Relaxed structures from a DFT study of a vacancy of S beside a vacancy of S across the layer in free-standing monolayer 1T-HfS2

They can include metastable forms and reference structures, such as a clean host or a free molecule. Learned potentials proposed many of the starting structures, and made any amorphous part.

A slab (Hf36S70, charge +2), relaxed in rev-vdW-DF2:
106
Lattice="21.7761 0 0 -10.888 18.8586 0 0 0 19" pbc="T T F"
S 18.036 4.255 7.911
S 20.064 1.037 8.021
S 12.69 1.078 8.031
S 16.32 1.083 7.987
S 0.06 4.108 8.02
S -1.851 7.327 7.987
S 1.849 7.307 7.996
S -3.662 10.473 8.031
S -0.004 10.467 7.97
S 3.657 10.457 8.005
S -1.833 13.617 7.998
S 1.821 13.617 7.969
S 5.475 13.606 8.004
S 7.3 16.747 7.995
S -0.007 16.78 7.998
S 3.636 16.772 7.969
S 9.056 1.08 8.067
S 3.639 4.141 8.084
S 7.232 4.183 8.134
S 10.867 4.212 8.105
S 14.489 4.218 8.066
S 5.468 7.309 8.071
S 9.068 7.331 8.131
S 12.681 7.346 8.121
S 16.294 7.344 8.066
S 7.283 10.463 8.072
S 10.888 10.482 8.13
S 14.488 10.485 8.104
S -5.48 13.619 8.066
S 9.107 13.612 8.071
S 12.696 13.647 8.134
S -3.652 16.776 8.051
S 10.936 16.781 8.084
S 5.357 1.021 8.191
S -7.279 16.853 8.191
Hf 19.781 3.248 9.199
Hf 18.116 0.003 9.375
Hf -0.018 6.311 9.376
Hf -1.804 9.437 9.432
Hf 1.807 9.44 9.419
Hf 0.008 12.574 9.419
Hf 3.626 12.574 9.424
Hf -1.795 15.704 9.447
Hf 1.817 15.708 9.418
Hf 5.431 15.717 9.418
Hf 3.628 18.845 9.432
Hf 16.256 3.15 9.498
Hf 12.674 3.15 9.523
Hf 1.888 3.266 9.5
Hf 18.103 6.348 9.498
Hf 3.665 6.35 9.502
Hf 5.452 9.445 9.501
Hf 16.312 9.45 9.523
Hf -3.611 12.553 9.476
Hf 7.249 12.558 9.5
Hf -5.403 15.655 9.502
Hf 9.036 15.652 9.501
Hf 10.819 18.734 9.501
Hf -3.557 18.853 9.502
Hf 0.026 18.853 9.476
Hf 5.476 3.141 9.627
Hf 9.074 3.158 9.568
Hf 7.271 6.286 9.584
Hf 10.884 6.295 9.583
Hf 14.496 6.299 9.553
Hf 9.075 9.428 9.577
Hf 12.693 9.429 9.582
Hf 10.894 12.562 9.583
Hf 14.505 12.565 9.567
Hf -9.056 15.689 9.626
Hf -7.083 18.757 9.804
S 18.231 2.124 10.811
S -1.797 5.151 10.811
S 14.533 2.065 10.933
S 1.765 5.22 10.918
S 16.353 5.226 10.949
S -3.595 8.384 10.933
S 0.004 8.355 10.867
S 3.594 8.391 10.931
S -1.788 11.517 10.895
S 1.813 11.52 10.871
S 5.418 11.54 10.93
S -3.593 14.658 10.934
S 0.02 14.656 10.88
S 3.632 14.672 10.871
S 7.232 14.694 10.931
S -1.788 17.785 10.934
S 1.835 17.791 10.895
S 5.469 17.821 10.866
S 9.064 17.862 10.918
S 3.531 2.109 10.984
S 7.271 2.061 11.014
S 10.899 2.066 10.969
S 9.065 5.231 11.031
S 12.708 5.222 11.002
S 5.402 5.256 11.007
S 7.226 8.397 10.997
S 10.88 8.386 11.032
S 14.534 8.386 11.002
S -5.413 11.529 10.969
S 9.044 11.545 10.997
S 12.705 11.536 11.031
S -7.223 14.674 11.013
S 10.852 14.695 11.006
S -9.134 17.889 10.985
S -5.334 17.747 11.089

A slab (Hf36S70, charge +1, net moment 1 μB), relaxed in rev-vdW-DF2:
106
Lattice="21.7761 0 0 -10.888 18.8586 0 0 0 19" pbc="T T F"
S 18.047 4.25 7.916
S 20.061 1.041 8.031
S 12.692 1.07 8.035
S 16.321 1.077 7.99
S 0.051 4.122 8.022
S -1.847 7.332 7.99
S 1.843 7.317 8.008
S -3.655 10.476 8.035
S -0.002 10.472 7.985
S 3.65 10.464 8.018
S -1.826 13.618 8.016
S 1.82 13.618 7.988
S 5.466 13.61 8.016
S 7.29 16.75 8.004
S -0.004 16.776 8.015
S 3.634 16.77 7.983
S 9.06 1.072 8.059
S 3.63 4.144 8.075
S 7.229 4.18 8.118
S 10.868 4.204 8.082
S 14.493 4.211 8.057
S 5.46 7.313 8.059
S 9.064 7.329 8.107
S 12.684 7.342 8.092
S 16.301 7.345 8.057
S 7.275 10.467 8.056
S 10.886 10.483 8.105
S 14.495 10.485 8.081
S -5.471 13.618 8.059
S 9.099 13.615 8.056
S 12.698 13.645 8.115
S -3.645 16.772 8.052
S 10.934 16.784 8.073
S 5.361 1.018 8.177
S -7.273 16.845 8.175
Hf 19.788 3.247 9.218
Hf 18.115 0.005 9.392
Hf -0.022 6.317 9.394
Hf -1.805 9.439 9.446
Hf 1.808 9.442 9.436
Hf 0.009 12.574 9.444
Hf 3.627 12.575 9.445
Hf 1.819 15.709 9.443
Hf 5.432 15.717 9.434
Hf 3.628 18.846 9.445
Hf 12.676 3.15 9.515
Hf 16.258 3.149 9.498
Hf 1.881 3.273 9.498
Hf 14.496 6.298 9.535
Hf 18.104 6.349 9.498
Hf 3.666 6.353 9.501
Hf 5.454 9.446 9.5
Hf 16.312 9.449 9.514
Hf -3.61 12.552 9.485
Hf 7.249 12.555 9.499
Hf 9.036 15.649 9.497
Hf -5.402 15.651 9.501
Hf -1.794 15.704 9.464
Hf 10.819 18.731 9.502
Hf -3.554 18.853 9.502
Hf 0.027 18.853 9.485
Hf 5.475 3.138 9.608
Hf 9.074 3.156 9.554
Hf 7.27 6.284 9.565
Hf 10.884 6.293 9.556
Hf 9.076 9.426 9.553
Hf 12.693 9.427 9.555
Hf 10.895 12.56 9.562
Hf 14.507 12.562 9.553
Hf -9.053 15.686 9.605
Hf -7.084 18.753 9.784
S 18.229 2.125 10.823
S -1.8 5.157 10.825
S 14.531 2.072 10.942
S 1.767 5.22 10.925
S 16.347 5.23 10.947
S -3.603 8.384 10.942
S 0.004 8.357 10.884
S 3.603 8.387 10.943
S -1.792 11.517 10.917
S 1.817 11.519 10.893
S 5.427 11.535 10.941
S -3.598 14.657 10.943
S 0.018 14.659 10.908
S 3.638 14.672 10.892
S 7.243 14.689 10.941
S -1.79 17.791 10.943
S 1.835 17.797 10.916
S 5.473 17.822 10.882
S 9.071 17.858 10.923
S 3.526 2.102 10.967
S 7.268 2.066 11.01
S 10.899 2.073 10.964
S 9.068 5.232 11.015
S 12.706 5.226 10.984
S 5.411 5.252 10.995
S 7.236 8.392 10.982
S 10.883 8.384 11.012
S 14.529 8.383 10.984
S -5.419 11.526 10.964
S 9.053 11.538 10.981
S 12.704 11.53 11.014
S -7.227 14.67 11.009
S 10.859 14.686 10.991
S -9.126 17.882 10.975
S -5.342 17.751 11.084

A slab (Hf36S70, net moment 2 μB), relaxed in rev-vdW-DF2:
106
Lattice="21.7761 0 0 -10.888 18.8586 0 0 0 19" pbc="T T F"
S 18.062 4.241 7.927
S 20.053 1.039 8.035
S 12.696 1.065 8.037
S 16.323 1.07 7.997
S 0.054 4.118 8.037
S -1.837 7.331 8.001
S 1.84 7.317 8.013
S -3.647 10.474 8.037
S 0 10.47 7.997
S 3.646 10.465 8.024
S 7.273 10.468 8.05
S -5.464 13.62 8.048
S -1.821 13.616 8.019
S 1.82 13.617 7.997
S 5.462 13.61 8.022
S 9.097 13.616 8.049
S 7.286 16.75 8.009
S -3.64 16.77 8.047
S 0 16.771 8.019
S 3.635 16.767 7.995
S 9.062 1.066 8.05
S 3.632 4.144 8.068
S 7.235 4.18 8.106
S 10.875 4.199 8.071
S 14.502 4.206 8.056
S 5.458 7.315 8.053
S 9.067 7.329 8.092
S 12.692 7.339 8.081
S 16.312 7.339 8.056
S 10.889 10.483 8.09
S 14.504 10.483 8.069
S 12.701 13.645 8.101
S 10.929 16.785 8.063
S 5.364 1.021 8.159
S -7.274 16.846 8.156
Hf 19.797 3.239 9.243
Hf 18.114 0 9.407
Hf -0.016 6.315 9.412
Hf 5.432 15.713 9.447
Hf 12.678 3.149 9.513
Hf 16.263 3.146 9.505
Hf 9.077 3.156 9.545
Hf 1.891 3.272 9.501
Hf 10.884 6.294 9.544
Hf 14.499 6.297 9.531
Hf 18.11 6.345 9.506
Hf 3.668 6.355 9.502
Hf -1.805 9.439 9.458
Hf 1.81 9.441 9.451
Hf 5.454 9.447 9.501
Hf 9.076 9.427 9.542
Hf 12.694 9.428 9.542
Hf 16.314 9.448 9.513
Hf -3.611 12.554 9.486
Hf 0.009 12.574 9.457
Hf 3.627 12.574 9.457
Hf 7.248 12.554 9.499
Hf 10.892 12.561 9.549
Hf 14.508 12.563 9.542
Hf 9.034 15.647 9.499
Hf -5.407 15.657 9.493
Hf -1.797 15.705 9.468
Hf 1.818 15.708 9.455
Hf 10.814 18.728 9.499
Hf 3.626 18.846 9.455
Hf -3.561 18.856 9.495
Hf 0.024 18.852 9.487
Hf 5.478 3.143 9.595
Hf 7.27 6.288 9.553
Hf -9.057 15.686 9.589
Hf -7.097 18.764 9.759
S 18.225 2.123 10.842
S -1.801 5.157 10.845
S 14.529 2.078 10.95
S 1.774 5.216 10.938
S 0.002 8.357 10.899
S -1.801 11.519 10.929
S 1.814 11.519 10.909
S 5.43 11.534 10.95
S -3.61 14.662 10.942
S 0.011 14.662 10.918
S 3.636 14.673 10.907
S 7.244 14.687 10.948
S -1.8 17.796 10.943
S 1.828 17.803 10.928
S 5.468 17.822 10.895
S 9.072 17.857 10.933
S 3.539 2.105 10.968
S 7.269 2.073 11.003
S 10.895 2.078 10.963
S 9.069 5.235 11.005
S 12.703 5.231 10.98
S 16.342 5.232 10.953
S 5.417 5.252 10.992
S -3.61 8.382 10.951
S 3.606 8.385 10.951
S 7.241 8.392 10.978
S 10.883 8.385 11.002
S 14.524 8.386 10.98
S -5.426 11.528 10.962
S 9.056 11.536 10.976
S 12.703 11.531 11.002
S -7.235 14.67 10.999
S 10.863 14.684 10.988
S -9.128 17.881 10.966
S -5.36 17.761 11.073
